Relaxed point defects in Y2TiO5 (Pnma)

Each is one defect in a periodic cell, named by the atoms that it adds and removes. Nearby atoms may have rearranged, and its site needn't be the most stable one. Unless it was free, the lattice is the bulk crystal's, which may come from another functional.

One Y vacancy (O60Ti12Y23, charge -3), loosely relaxed in r2SCAN:
95
Lattice="10.3412 0 0 0 11.0616 0 0 0 11.2415" pbc="T T T"
O 2.36 0.922 0.488
O 2.362 4.621 0.493
O 2.363 8.285 0.493
Y 3.78 6.451 0.649
Y 3.746 2.759 0.658
Y 3.747 10.15 0.657
O 5.126 0.924 1.189
O 5.128 4.611 1.184
O 5.127 8.294 1.182
O 7.907 0.922 1.297
Ti 8.551 2.762 1.331
O 7.912 4.613 1.294
Ti 8.549 6.453 1.318
O 7.912 8.294 1.294
Ti 8.55 10.144 1.331
O 10.297 2.782 1.646
O 10.296 10.122 1.646
O 10.29 6.453 1.665
Y 1.206 4.609 2.488
O 2.52 6.452 2.536
Y 1.206 8.296 2.489
Y 1.211 0.921 2.559
O 2.495 2.779 2.582
O 2.495 10.126 2.582
O 7.712 2.773 3.033
O 7.719 6.453 3.035
O 7.714 10.134 3.034
Y 6.379 0.922 3.132
Y 6.385 4.605 3.12
Y 6.385 8.303 3.119
O 5.136 2.793 3.848
O 5.115 6.454 3.849
O 5.136 10.113 3.847
O 2.919 0.921 4.238
O 10.105 0.921 4.208
Ti 3.395 2.736 4.32
O 2.703 4.639 4.256
Ti 3.366 6.453 4.26
O 2.703 8.265 4.257
Ti 3.395 10.17 4.32
O 10.267 4.634 4.361
O 10.267 8.275 4.361
Y 8.999 2.741 4.999
Y 8.954 6.455 4.988
Y 8.997 10.164 5
O 7.493 4.613 5.135
O 7.491 8.294 5.135
O 7.477 0.923 5.156
O 3.027 2.925 6.098
O 2.902 6.452 6.099
O 3.027 9.98 6.098
Y 1.422 4.594 6.232
Y 1.423 8.309 6.232
O 10.205 3.16 6.84
O 0.095 6.453 6.79
O 10.205 9.74 6.84
O 7.517 2.764 6.946
O 7.649 6.453 6.926
O 7.517 10.144 6.946
Ti 6.936 0.923 6.974
Ti 6.976 4.607 6.968
Ti 6.976 8.3 6.968
O 5.215 0.924 7.38
O 5.251 4.655 7.407
O 5.251 8.251 7.407
Y 3.922 2.751 8.109
Y 3.957 6.453 8.13
Y 3.924 10.156 8.109
O 2.611 4.626 8.217
O 2.612 8.281 8.216
O 2.761 0.922 8.346
O 7.83 0.924 8.661
Y 9.166 2.779 8.723
O 7.824 4.619 8.674
Y 9.163 6.452 8.714
O 7.826 8.287 8.673
Y 9.166 10.13 8.722
O 0.043 0.924 9.515
O 0.029 4.647 9.607
O 0.029 8.259 9.606
Ti 1.796 0.924 9.896
Ti 1.78 4.619 9.926
Ti 1.78 8.288 9.924
O 2.376 2.797 9.969
O 2.445 6.453 9.958
O 2.376 10.11 9.968
O 5.212 2.776 10.073
O 5.227 6.454 10.066
O 5.212 10.13 10.073
Y 6.561 0.922 10.596
Y 6.57 4.605 10.592
Y 6.571 8.302 10.591
O 7.998 6.454 10.746
O 7.984 2.766 10.757
O 7.985 10.14 10.756

Y in place of one Ti atom (O60Ti11Y25, charge -1), loosely relaxed in r2SCAN:
96
Lattice="10.3412 0 0 0 11.0616 0 0 0 11.2415" pbc="T T T"
O 2.317 4.647 0.528
O 2.319 8.257 0.528
O 2.494 0.921 0.728
Y 3.797 2.776 0.684
Y 3.769 6.45 0.652
Y 3.799 10.128 0.684
O 5.19 0.922 1.204
O 5.135 4.625 1.195
O 5.134 8.277 1.195
O 7.974 0.921 1.298
Ti 8.581 2.765 1.317
O 7.937 4.613 1.298
Ti 8.565 6.452 1.328
O 7.935 8.292 1.298
Ti 8.579 10.139 1.316
O 10.326 2.75 1.687
O 10.297 6.453 1.738
O 10.325 10.155 1.686
Y 1.211 4.62 2.519
Y 1.211 8.286 2.52
Y 1.252 0.92 2.561
O 2.528 2.803 2.641
O 2.542 6.453 2.608
O 2.529 10.101 2.64
O 7.72 2.77 3.017
O 7.709 6.452 3.027
O 7.721 10.134 3.018
Y 6.4 0.92 3.106
Y 6.389 4.611 3.107
Y 6.389 8.294 3.107
O 5.137 2.776 3.882
O 5.137 6.452 3.899
O 5.135 10.128 3.883
O 2.787 0.922 4.341
Ti 3.4 2.778 4.311
O 2.759 4.624 4.341
Ti 3.397 6.453 4.305
O 2.758 8.281 4.341
Ti 3.398 10.127 4.312
O 10.282 4.614 4.427
O 10.281 8.289 4.427
O 10.288 0.922 4.453
Y 8.939 2.763 4.975
Y 8.938 6.451 4.972
Y 8.939 10.142 4.975
O 7.52 0.922 5.099
O 7.503 4.616 5.114
O 7.502 8.287 5.115
O 2.824 2.787 6.112
O 2.841 6.453 6.121
O 2.824 10.116 6.114
Y 1.411 0.92 6.285
Y 1.399 4.614 6.266
Y 1.398 8.291 6.266
O 0.033 2.79 6.774
O 0.042 6.452 6.801
O 0.032 10.113 6.776
Ti 6.89 0.922 6.903
O 7.55 2.772 6.884
Ti 6.938 4.616 6.935
O 7.594 6.451 6.897
Ti 6.936 8.286 6.936
O 7.548 10.132 6.884
O 5.151 0.923 7.22
O 5.201 4.617 7.322
O 5.199 8.285 7.323
O 2.668 0.921 8.136
Y 3.951 2.758 8.14
Y 3.961 6.45 8.128
Y 3.952 10.147 8.139
O 2.623 4.626 8.19
O 2.624 8.277 8.191
O 7.607 0.922 8.62
O 7.766 4.635 8.643
O 7.767 8.267 8.642
Y 9.055 2.752 8.679
Y 9.138 6.451 8.727
Y 9.054 10.152 8.68
O 10.052 0.921 9.314
O 0.056 4.579 9.488
O 0.055 8.323 9.486
Ti 1.8 4.623 9.919
O 2.463 6.451 9.947
Ti 1.798 8.28 9.919
Y 1.627 0.92 10.019
O 2.553 2.886 9.99
O 2.553 10.016 9.99
O 5.262 2.764 10.066
O 5.237 6.453 10.058
O 5.261 10.139 10.065
Y 6.577 0.919 10.618
Y 6.577 4.611 10.603
Y 6.577 8.295 10.603
O 8.031 6.453 10.746
O 8.015 10.126 10.75
O 8.015 2.777 10.75
